Relaxed surfaces of TcCdSc8In22S48 (R3)

Miller indices refer to the conventional cell with roughly a = 13.1 Å, c = 35.3 Å. A slab's termination, or an adsorbate's site, needn't be the most stable one. Unless it was free, the lattice is the bulk crystal's, which may come from another functional.

A (0001) slab (1 Cd, 22 In, 48 S, 8 Sc and 1 Tc atoms, net moment 3 μB), relaxed in r2SCAN with the first 32 atoms held:
80
Lattice="13.1214 0 0 -6.5607 11.3634 0 0 0 25.9388" pbc="T T F"
S -1.025 2.135 11.418
S 5.599 2.075 11.446
S 8.524 3.811 11.446
S -1.021 5.494 11.431
S 5.558 5.477 11.446
S 2.313 7.732 11.431
S 5.224 9.408 11.418
S -1.292 9.501 11.431
S -4.199 11.184 11.418
S 1.942 3.772 11.456
S -4.265 7.796 11.456
S 2.323 11.159 11.456
Cd 0 0 12.358
In 6.593 0 12.606
In -3.296 5.71 12.606
In 3.264 5.654 12.606
In -0.043 3.764 13.322
In 3.323 9.444 13.322
In -3.28 9.519 13.322
In 6.561 3.788 13.357
S 11.179 0.041 14.435
S 4.567 0.064 14.405
S 1.006 1.662 14.435
S 7.621 1.703 14.405
S 4.225 3.912 14.405
S 10.783 3.924 14.405
S 1.264 5.698 14.395
S 7.836 5.748 14.405
S -2.258 7.419 14.395
S 4.332 7.376 14.405
S 0.994 9.609 14.395
S 7.497 9.661 14.435
S 4.195 0.094 8.365
S 10.747 0.084 8.413
S 1.26 2.014 8.413
S 7.821 2.004 8.43
S 4.385 3.588 8.43
S 10.942 3.586 8.365
S 0.905 5.771 8.425
S 7.475 5.771 8.43
S -2.016 7.694 8.425
S 4.545 7.683 8.365
S 1.111 9.262 8.425
S 7.675 9.265 8.413
In 0 0 8.76
In -3.269 5.68 8.797
In 3.276 5.692 8.797
In -0.007 11.354 8.797
Sc -0.029 3.785 9.68
Sc 6.561 3.788 9.707
Sc 3.297 9.446 9.68
Sc -3.268 9.496 9.68
In 3.291 1.882 10.095
In 9.846 1.909 10.095
In 0 7.576 10.121
In 6.546 7.572 10.095
Sc 3.239 1.888 15.73
Sc 9.866 1.861 15.73
Sc 0 7.576 15.706
Sc 6.576 7.614 15.73
Tc 0 0 15.898
In 6.563 0.011 16.224
In 3.288 5.674 16.224
In 9.83 5.679 16.224
In 0.028 3.769 16.985
In -3.31 9.455 16.985
In 3.282 9.503 16.985
In 6.561 3.788 17.151
S 2.018 0.169 17.275
S 11.966 1.663 17.275
S 5.698 9.531 17.275
S -1.043 5.881 17.426
S 1.989 7.519 17.426
S -0.946 9.326 17.426
S 8.777 0.243 17.472
S 5.229 1.802 17.461
S 2.383 3.641 17.472
S 8.946 3.627 17.461
S 5.507 5.934 17.461
S 8.522 7.479 17.472

A (0001) slab (1 Cd, 22 In, 48 S, 8 Sc and 1 Tc atoms, net moment 3 μB), relaxed in r2SCAN with the first 32 atoms held:
80
Lattice="13.1214 0 0 -6.5607 11.3634 0 0 0 25.9548" pbc="T T F"
S 5.591 2.062 11.443
S 8.54 3.811 11.443
S 5.551 5.49 11.443
S -0.915 5.686 11.358
S 2.094 7.728 11.358
S -1.179 9.313 11.358
S -0.958 2.104 11.456
S 1.969 3.788 11.476
S -4.265 7.765 11.476
S 5.218 9.482 11.456
S -4.26 11.141 11.456
S 2.296 11.175 11.476
In 0 0 12.617
In -3.23 5.696 12.572
In 3.243 5.718 12.572
In -0.013 11.313 12.572
In 6.561 3.788 13.348
In 0.052 3.744 13.364
In -3.345 9.446 13.364
In 3.292 9.537 13.364
S -2.281 3.956 14.337
S 4.276 7.41 14.337
S -1.994 11.361 14.337
S 11.137 0.08 14.418
S 1.062 1.678 14.418
S 7.595 1.697 14.393
S 4.233 3.937 14.393
S 1.269 5.725 14.396
S 7.854 5.729 14.393
S -2.237 7.402 14.396
S 0.969 9.6 14.396
S 7.483 9.605 14.418
S 4.174 0.071 8.438
S 10.736 0.063 8.446
S 1.247 2.034 8.446
S 7.817 1.976 8.437
S 4.363 3.606 8.437
S 10.973 3.579 8.438
S 7.502 5.782 8.437
S 4.535 7.713 8.438
S 7.699 9.267 8.446
S 0.9 5.891 8.516
S -1.909 7.639 8.516
S 1.009 9.197 8.516
In 0 0 8.79
In 6.527 0.004 8.918
In 3.301 5.709 8.918
In 9.854 5.65 8.918
Sc 6.561 3.788 9.705
Sc -0.001 3.837 9.75
Sc -3.238 9.446 9.75
Sc 3.239 9.444 9.75
In 3.274 1.882 10.128
In 9.855 1.895 10.128
Tc 0 7.576 10.076
In 6.553 7.587 10.128
Sc 0 7.576 15.73
Sc 3.347 1.888 15.769
Sc 9.812 1.954 15.769
Sc 6.523 7.521 15.769
In 6.551 0.036 16.243
In 3.316 5.672 16.243
In 9.815 5.656 16.243
In 0 0 16.255
In 0.005 3.796 17.141
In -3.276 9.462 17.141
In 3.271 9.469 17.141
Cd 6.561 3.788 17.213
S 5.216 1.755 17.446
S 8.993 3.64 17.446
S -1.058 5.928 17.434
S 5.473 5.969 17.446
S 1.956 7.483 17.434
S -0.898 9.316 17.434
S 2.219 0.223 17.451
S 8.784 0.241 17.454
S 11.818 1.81 17.451
S 2.377 3.635 17.454
S 8.52 7.487 17.454
S 5.644 9.33 17.451
